Relaxed structures from a DFT study of C substituting for Si at the Σ5 (310)[001] symmetric tilt grain boundary in fluorite CoSi2

They can include metastable forms and reference structures, such as a clean host or a free molecule. Learned potentials proposed many of the starting structures, and made any amorphous part.

A slab (1 C, 58 Co and 115 Si atoms, net moment 0.6 μB), relaxed in r2SCAN with the first 30 atoms held:
174
Lattice="10.6311 0 0 0 8.4046 0 0 0 37.41" pbc="T T F"
Co 8.067 4.074 16.045
Si 1.344 8.139 16.164
Si 9.346 8.125 16.172
Si 1.404 2.187 16.713
Si 9.239 2.201 16.705
Co 5.44 6.574 16.734
Si 6.723 2.365 16.77
Si 3.931 2.54 16.78
Co 0.066 6.302 16.896
Co 10.599 3.744 17.556
Si 6.369 4.648 17.812
Co 4.032 4.795 17.834
Si 8.862 5.316 17.937
Co 2.718 0.79 18.036
Si 1.79 5.16 17.973
Si 3.649 7.077 18.015
Si 7.239 7.159 17.986
Co 8.003 0.861 18.071
Si 0.05 6.97 18.975
Si 9.291 2.719 19.149
Si 6.713 2.516 19.182
Si 1.285 2.681 19.154
Si 3.923 2.696 19.159
Co 5.461 6.512 19.225
Co 7.825 4.416 19.842
Si 6.624 0.042 19.986
Si 4.031 0.055 19.976
Si 9.226 0.244 19.969
Si 1.411 0.268 19.961
Co 2.617 4.339 19.97
Si 10.623 1.451 6.503
Co 5.286 1.533 6.809
Si 9.371 5.75 6.824
Si 1.227 5.725 6.863
Si 3.935 5.681 6.882
Co 2.613 4.083 7.546
Co 7.977 4.1 7.562
Si 1.392 8.197 7.587
Si 9.22 8.179 7.566
Si 3.965 8.306 7.597
Si 6.633 8.349 7.655
Co 5.323 6.604 8.298
Si 1.3 2.383 8.418
Si 3.968 2.435 8.4
Si 6.642 2.421 8.401
Si 9.284 2.43 8.397
Co -0.001 6.636 8.541
Si 3.979 4.898 9.248
Si 6.645 4.932 9.205
Si 9.268 4.924 9.246
Co 2.662 0.712 9.265
Co 7.988 0.727 9.274
Si 1.341 4.91 9.271
Co 5.308 3.253 10.104
Co 10.616 3.251 10.077
Si 4.024 7.426 10.056
Si 6.633 7.428 10.064
Si 1.349 7.46 10.143
Si 9.289 7.467 10.154
Si 1.318 1.562 10.93
Si 3.994 1.557 10.922
Si 6.642 1.575 10.928
Si 9.313 1.562 10.945
Co 2.695 5.77 10.935
Co 7.941 5.765 10.937
Si 1.345 4.071 11.759
Si 3.99 4.077 11.795
Si 6.628 4.087 11.775
Si 9.277 4.071 11.752
Co 0.015 8.284 11.821
Co 5.321 8.269 11.762
Co 2.665 2.381 12.606
Co 7.961 2.401 12.62
Si 1.354 6.593 12.634
Si 9.294 6.599 12.62
Si 3.992 6.599 12.668
Si 6.652 6.604 12.656
Si 9.287 0.722 13.434
Co 10.615 4.896 13.412
Si 1.37 0.692 13.461
Si 4.014 0.725 13.472
Si 6.625 0.729 13.463
Co 5.31 4.905 13.507
Si 1.278 3.176 14.248
Si 9.322 3.198 14.279
Si 3.928 3.255 14.292
Si 6.683 3.259 14.304
Co 8.012 7.484 14.347
Co 2.678 7.458 14.372
Si 6.72 5.721 15.085
Si 9.32 5.746 15.105
Si 1.323 5.762 15.054
Co 10.624 1.396 15.156
Co 5.31 1.634 15.222
Si 3.959 5.67 15.24
Si 6.65 8.329 15.946
Co 2.46 4.046 15.96
Si 4.025 8.331 15.982
Co 5.303 1.79 20.724
Co 10.596 1.863 20.81
Si 1.344 6.003 20.829
Si 9.249 6.011 20.795
Si 3.967 5.976 20.885
Si 6.668 6.014 21.018
Si 9.227 3.542 21.624
Co 2.642 7.73 21.639
Si 1.323 3.526 21.666
Si 3.974 3.486 21.673
Si 6.605 3.494 21.662
Co 7.993 7.737 21.678
Si 1.299 0.999 22.504
Si 3.979 1.002 22.494
Si 6.619 0.993 22.502
Si 9.294 1.021 22.514
Co 10.584 5.2 22.459
Co 5.297 5.153 22.581
Co 2.643 2.667 23.341
Co 7.943 2.684 23.326
Si 1.294 6.883 23.324
Si 3.967 6.874 23.327
Si 6.636 6.881 23.379
Si 9.283 6.881 23.369
Co 5.296 0.157 24.176
Co 10.596 0.164 24.183
Si 3.975 4.309 24.233
Si 1.291 4.359 24.168
Si 9.284 4.359 24.178
Si 6.63 4.334 24.251
Si 1.289 1.849 25.011
Si 3.962 1.828 25.043
Si 6.633 1.824 25.032
Si 9.26 1.848 25.044
Co 2.633 6.032 24.994
Co 7.961 6.038 25.051
Si 1.318 7.723 25.826
Si 3.956 7.713 25.819
Co 10.606 3.532 25.891
Si 6.621 7.724 25.878
Si 9.244 7.774 25.876
Co 5.328 3.469 25.966
Si 3.979 5.214 26.64
Co 2.592 0.985 26.711
Si 6.682 5.167 26.737
Si 9.293 5.23 26.722
Si 1.283 5.262 26.696
Co 7.908 1.035 26.776
Co 5.286 6.856 27.542
Co 10.618 7.001 27.51
Si 3.96 2.617 27.577
Si 1.284 2.662 27.581
Si 9.299 2.688 27.557
Si 6.584 2.714 27.772
Co 2.677 4.359 28.245
Si 3.89 0.066 28.256
Si 6.602 0.118 28.403
Si 9.231 0.237 28.53
Si 1.234 0.256 28.517
Co 8.078 4.387 28.474
Si 9.328 6.201 29.1
Si 6.474 5.911 29.186
Si 1.245 5.962 29.246
Si 3.891 6.019 29.192
Co 10.548 2.002 29.353
Co 5.054 1.618 29.482
Si 1.558 3.466 30.021
Si 4.005 3.587 29.967
Co 2.674 7.723 30.022
Co 6.43 3.506 30.135
Co 7.798 7.551 30.102
C 3.86 0.578 30.18
Si 8.646 2.901 30.197
Co 10.211 4.514 30.304
Si 6.926 1.18 30.69
Si 7.974 5.226 30.912

A slab (1 C, 58 Co and 115 Si atoms, net moment 2.2 μB), relaxed in r2SCAN with the first 30 atoms held:
174
Lattice="10.6311 0 0 0 8.4046 0 0 0 37.41" pbc="T T F"
Co 8.067 4.074 16.045
Si 1.344 8.139 16.164
Si 9.346 8.125 16.172
Si 1.404 2.187 16.713
Si 9.239 2.201 16.705
Co 5.44 6.574 16.734
Si 6.723 2.365 16.77
Si 3.931 2.54 16.78
Co 0.066 6.302 16.896
Co 10.599 3.744 17.556
Si 6.369 4.648 17.812
Co 4.032 4.795 17.834
Si 8.862 5.316 17.937
Co 2.718 0.79 18.036
Si 1.79 5.16 17.973
Si 3.649 7.077 18.015
Si 7.239 7.159 17.986
Co 8.003 0.861 18.071
Si 0.05 6.97 18.975
Si 9.291 2.719 19.149
Si 6.713 2.516 19.182
Si 1.285 2.681 19.154
Si 3.923 2.696 19.159
Co 5.461 6.512 19.225
Co 7.825 4.416 19.842
Si 6.624 0.042 19.986
Si 4.031 0.055 19.976
Si 9.226 0.244 19.969
Si 1.411 0.268 19.961
Co 2.617 4.339 19.97
Co 5.302 1.615 6.815
Si 9.49 5.589 6.757
Si 3.897 5.898 6.885
Si 1.233 6.025 6.905
Si 8.77 7.813 7.016
C 10.024 0.64 7.527
Si 4.041 8.318 7.544
Co 8.116 3.98 7.591
Co 2.593 4.301 7.605
Si 1.158 8.364 7.669
Si 6.587 8.351 7.665
Si 9.432 2.289 8.331
Si 6.751 2.366 8.413
Si 3.981 2.554 8.353
Co 5.347 6.611 8.399
Si 1.483 2.599 8.535
Co 10.41 6.794 8.608
Co 2.65 0.777 9.137
Co 8.132 0.597 9.243
Si 6.678 4.899 9.2
Si 4.02 4.939 9.28
Si 9.255 4.946 9.277
Si 1.259 5.085 9.285
Co 0.009 3.281 10.038
Si 4 7.485 10.047
Co 5.35 3.212 10.073
Si 6.659 7.42 10.1
Si 1.372 7.502 10.119
Si 9.221 7.394 10.343
Si 6.709 1.526 10.873
Si 1.343 1.578 10.923
Si 3.989 1.559 10.883
Si 9.339 1.583 10.93
Co 2.689 5.814 10.932
Co 7.912 5.721 11.001
Si 1.355 4.098 11.749
Co 5.325 8.29 11.747
Si 6.613 4.046 11.79
Si 3.998 4.091 11.76
Si 9.294 4.053 11.755
Co 0.04 8.301 11.809
Co 2.674 2.391 12.582
Co 7.975 2.378 12.604
Si 1.357 6.6 12.645
Si 3.997 6.612 12.669
Si 6.633 6.608 12.68
Si 9.302 6.588 12.668
Si 9.3 0.711 13.438
Co 10.625 4.886 13.417
Si 1.383 0.705 13.469
Si 4.017 0.731 13.467
Si 6.628 0.729 13.464
Co 5.302 4.899 13.505
Si 1.29 3.172 14.244
Si 6.686 3.248 14.293
Si 9.323 3.191 14.277
Si 3.926 3.252 14.286
Co 2.68 7.463 14.375
Co 8.011 7.482 14.355
Si 6.717 5.718 15.088
Si 9.324 5.737 15.118
Si 1.33 5.76 15.057
Co 10.626 1.398 15.156
Co 5.311 1.634 15.222
Si 3.956 5.673 15.238
Si 6.65 8.331 15.949
Co 2.465 4.043 15.96
Si 4.027 8.333 15.982
Co 5.305 1.787 20.725
Co 10.595 1.866 20.807
Si 1.344 6.005 20.832
Si 9.252 6.011 20.799
Si 3.961 5.981 20.881
Si 6.672 6.018 21.014
Si 9.229 3.546 21.624
Co 2.646 7.728 21.644
Si 1.321 3.53 21.663
Si 3.979 3.489 21.664
Si 6.601 3.497 21.659
Co 7.99 7.737 21.681
Si 1.31 1.005 22.491
Si 3.985 0.997 22.503
Si 6.614 0.993 22.511
Si 9.291 1.024 22.508
Co 10.588 5.203 22.468
Co 5.291 5.163 22.566
Co 2.651 2.677 23.328
Co 7.938 2.69 23.322
Si 1.319 6.87 23.339
Si 3.961 6.874 23.354
Si 6.624 6.886 23.379
Si 9.28 6.878 23.367
Co 5.294 0.154 24.202
Co 10.617 0.16 24.159
Si 3.959 4.335 24.221
Si 6.622 4.341 24.232
Si 1.304 4.363 24.171
Si 9.282 4.356 24.18
Si 1.31 1.843 24.989
Si 9.273 1.843 25.01
Si 3.982 1.857 25.026
Si 6.615 1.854 25.036
Co 7.934 6.031 25.048
Co 2.648 6.025 25.055
Si 1.358 7.763 25.808
Si 9.239 7.757 25.817
Co 5.295 3.548 25.936
Co 10.623 3.508 25.879
Si 3.974 7.72 25.892
Si 6.587 7.698 25.916
Co 2.644 1.032 26.689
Co 7.926 0.999 26.707
Si 1.308 5.204 26.722
Si 9.295 5.204 26.677
Si 3.903 5.183 26.776
Si 6.67 5.193 26.771
Co 10.626 6.971 27.404
Si 9.303 2.639 27.535
Si 1.286 2.66 27.563
Si 3.956 2.695 27.564
Si 6.65 2.716 27.612
Co 5.243 6.834 27.667
Si 1.266 0.21 28.345
Si 6.637 0.119 28.397
Si 3.933 0.202 28.386
Si 9.24 0.172 28.419
Co 8.121 4.363 28.449
Co 2.524 4.35 28.565
Si 9.394 6.152 29.03
Si 1.23 6.142 29.166
Co 5.305 1.801 29.271
Co 10.579 1.845 29.299
Si 6.542 5.894 29.252
Si 3.791 6.161 29.255
Si 4.199 3.628 29.944
Co 2.517 7.827 30.049
Si 8.76 2.903 30.141
Co 10.581 4.329 30.05
Co 7.922 7.539 30.074
Si 1.771 2.873 30.152
Co 6.561 3.639 30.224
Si 6.992 1.157 30.643
Si 3.636 1.242 30.691
Si 8.254 5.232 30.915

A slab (58 Co and 116 Si atoms, net moment 1.5 μB), relaxed in r2SCAN with the first 30 atoms held:
174
Lattice="10.6311 0 0 0 8.4046 0 0 0 37.41" pbc="T T F"
Co 8.067 4.074 16.045
Si 1.344 8.139 16.164
Si 9.346 8.125 16.172
Si 1.404 2.187 16.713
Si 9.239 2.201 16.705
Co 5.44 6.574 16.734
Si 6.723 2.365 16.77
Si 3.931 2.54 16.78
Co 0.066 6.302 16.896
Co 10.599 3.744 17.556
Si 6.369 4.648 17.812
Co 4.032 4.795 17.834
Si 8.862 5.316 17.937
Co 2.718 0.79 18.036
Si 1.79 5.16 17.973
Si 3.649 7.077 18.015
Si 7.239 7.159 17.986
Co 8.003 0.861 18.071
Si 0.05 6.97 18.975
Si 9.291 2.719 19.149
Si 6.713 2.516 19.182
Si 1.285 2.681 19.154
Si 3.923 2.696 19.159
Co 5.461 6.512 19.225
Co 7.825 4.416 19.842
Si 6.624 0.042 19.986
Si 4.031 0.055 19.976
Si 9.226 0.244 19.969
Si 1.411 0.268 19.961
Co 2.617 4.339 19.97
Si 10.621 1.45 6.502
Co 5.287 1.532 6.809
Si 9.366 5.748 6.824
Si 1.226 5.72 6.862
Si 3.924 5.694 6.884
Co 2.613 4.083 7.547
Co 7.976 4.098 7.561
Si 1.392 8.199 7.587
Si 9.216 8.181 7.564
Si 3.963 8.304 7.593
Si 6.635 8.347 7.654
Co 5.323 6.603 8.301
Si 1.3 2.383 8.418
Si 3.968 2.435 8.399
Si 6.642 2.42 8.402
Si 9.283 2.429 8.398
Co 10.629 6.637 8.535
Si 3.979 4.898 9.248
Si 6.645 4.931 9.205
Si 9.268 4.923 9.246
Co 2.662 0.711 9.265
Co 7.988 0.727 9.277
Si 1.34 4.91 9.271
Co 5.307 3.253 10.104
Co 10.616 3.25 10.078
Si 4.024 7.426 10.056
Si 6.633 7.428 10.065
Si 1.347 7.458 10.141
Si 9.29 7.466 10.152
Si 1.318 1.561 10.93
Si 3.993 1.557 10.922
Si 6.641 1.575 10.929
Si 9.314 1.562 10.946
Co 2.695 5.77 10.935
Co 7.941 5.765 10.936
Si 1.345 4.071 11.759
Si 3.99 4.078 11.795
Si 6.628 4.087 11.775
Si 9.277 4.07 11.752
Co 0.015 8.283 11.819
Co 5.32 8.269 11.762
Co 2.665 2.381 12.606
Co 7.961 2.401 12.621
Si 1.354 6.593 12.634
Si 9.294 6.599 12.62
Si 3.992 6.599 12.667
Si 6.652 6.604 12.655
Si 9.288 0.722 13.433
Co 10.615 4.896 13.412
Si 1.37 0.692 13.46
Si 4.013 0.725 13.472
Si 6.625 0.729 13.463
Co 5.31 4.905 13.506
Si 1.278 3.176 14.248
Si 9.322 3.198 14.279
Si 3.928 3.255 14.291
Si 6.682 3.259 14.304
Co 8.011 7.484 14.347
Co 2.678 7.458 14.372
Si 6.72 5.722 15.085
Si 9.32 5.747 15.105
Si 1.323 5.762 15.054
Co 10.624 1.396 15.156
Co 5.31 1.634 15.222
Si 3.96 5.67 15.239
Si 6.65 8.329 15.946
Co 2.46 4.046 15.96
Si 4.025 8.331 15.982
Co 5.304 1.787 20.725
Co 10.595 1.866 20.807
Si 1.343 6.004 20.832
Si 9.252 6.011 20.798
Si 3.96 5.982 20.881
Si 6.673 6.018 21.014
Si 9.229 3.546 21.624
Co 2.646 7.728 21.644
Si 1.321 3.53 21.664
Si 3.979 3.489 21.664
Si 6.601 3.497 21.659
Co 7.99 7.737 21.681
Si 1.31 1.005 22.491
Si 3.985 0.997 22.504
Si 6.614 0.993 22.511
Si 9.291 1.024 22.508
Co 10.588 5.203 22.469
Co 5.29 5.163 22.565
Co 2.651 2.677 23.328
Co 7.937 2.69 23.322
Si 1.319 6.87 23.339
Si 3.961 6.874 23.354
Si 6.623 6.886 23.379
Si 9.28 6.878 23.367
Co 5.294 0.155 24.202
Co 10.617 0.16 24.159
Si 3.959 4.335 24.22
Si 6.621 4.341 24.232
Si 1.303 4.363 24.171
Si 9.281 4.356 24.18
Si 1.31 1.843 24.989
Si 9.273 1.843 25.01
Si 3.982 1.857 25.027
Si 6.615 1.854 25.036
Co 7.934 6.031 25.048
Co 2.648 6.024 25.055
Si 1.357 7.763 25.808
Si 9.239 7.757 25.817
Co 5.295 3.548 25.937
Co 10.622 3.508 25.879
Si 3.974 7.72 25.892
Si 6.587 7.698 25.916
Co 2.644 1.032 26.689
Co 7.926 0.999 26.708
Si 1.308 5.205 26.722
Si 9.295 5.205 26.677
Si 3.903 5.182 26.776
Si 6.671 5.193 26.771
Co 10.626 6.972 27.404
Si 9.303 2.638 27.535
Si 1.286 2.66 27.563
Si 3.955 2.695 27.564
Si 6.65 2.716 27.612
Co 5.243 6.834 27.667
Si 1.266 0.211 28.346
Si 6.637 0.118 28.397
Si 3.932 0.201 28.386
Si 9.239 0.172 28.42
Co 8.121 4.363 28.448
Co 2.523 4.35 28.565
Si 9.394 6.152 29.03
Si 1.229 6.143 29.167
Co 5.305 1.801 29.27
Co 10.579 1.846 29.3
Si 6.543 5.894 29.251
Si 3.791 6.161 29.255
Si 4.199 3.628 29.944
Co 10.581 4.327 30.049
Co 2.517 7.827 30.05
Si 8.759 2.903 30.14
Co 7.922 7.539 30.076
Si 1.772 2.871 30.151
Co 6.561 3.639 30.224
Si 6.992 1.158 30.643
Si 3.637 1.241 30.692
Si 8.253 5.232 30.915
